Relaxed crystal structures

SnI2 (I41/amd), relaxed in r2SCAN+rVV10:
{"group": "I4_1/amd", "origin": 1, "cell": {"a": 6.281, "c": 12.506}, "sites": [["Sn", "4a", 0, 0, 0], ["I", "8e", 0, 0, 0.2529]]}

SnIBr (Imma), relaxed in r2SCAN+rVV10:
{"group": "Imma", "cell": {"a": 6.294, "b": 5.879, "c": 12.427}, "sites": [["Sn", "4e", 0, 0.25, 0.3743], ["I", "4e", 0, 0.25, 0.1236], ["Br", "4e", 0, 0.25, 0.6177]]}

NaSnI3 (Imm2), relaxed in r2SCAN+rVV10:
{"group": "Imm2", "cell": {"a": 4.498, "b": 6.329, "c": 13.433}, "sites": [["Sn", "2a", 0, 0, 0.003], ["Na", "2a", 0, 0, 0.3384], ["I", "2b", 0, 0.5, 0.0034], ["I", "2b", 0, 0.5, 0.3363], ["I", "2b", 0, 0.5, 0.6699]]}

LiSnI3 (Imm2), relaxed in r2SCAN+rVV10:
{"group": "Imm2", "cell": {"a": 4.354, "b": 6.265, "c": 13.064}, "sites": [["Sn", "2a", 0, 0, 0.003], ["Li", "2a", 0, 0, 0.34], ["I", "2b", 0, 0.5, -0.0067], ["I", "2b", 0, 0.5, 0.3312], ["I", "2b", 0, 0.5, 0.6807]]}
